Relaxed crystal structures

ScAl2 (Fd-3m), relaxed in r2SCAN:
{"group": "Fd-3m", "origin": 2, "cell": {"a": 7.556}, "sites": [["Sc", "8a", 0.125, 0.125, 0.125], ["Al", "16d", 0.5, 0.5, 0.5]]}

ScIn2 (Cmmm), relaxed in r2SCAN:
{"group": "Cmmm", "cell": {"a": 4.44, "b": 13.654, "c": 4.467}, "sites": [["Sc", "4i", 0, 0.3437, 0], ["In", "2a", 0, 0, 0], ["In", "2c", 0.5, 0, 0.5], ["In", "4j", 0, 0.1763, 0.5]]}

ScGa2 (Imma), relaxed in r2SCAN:
{"group": "Imma", "cell": {"a": 4.086, "b": 6.6, "c": 7.868}, "sites": [["Sc", "4e", 0, 0.25, 0.0596], ["Ga", "8h", 0, 0.0466, 0.6588]]}

LaGa2 (P6/mmm), relaxed in r2SCAN:
{"group": "P6/mmm", "cell": {"a": 4.296, "c": 4.49}, "sites": [["La", "1a", 0, 0, 0], ["Ga", "2d", "1/3", "2/3", 0.5]]}

YAl2 (Fd-3m), relaxed in r2SCAN:
{"group": "Fd-3m", "origin": 2, "cell": {"a": 7.855}, "sites": [["Y", "8a", 0.125, 0.125, 0.125], ["Al", "16d", 0.5, 0.5, 0.5]]}
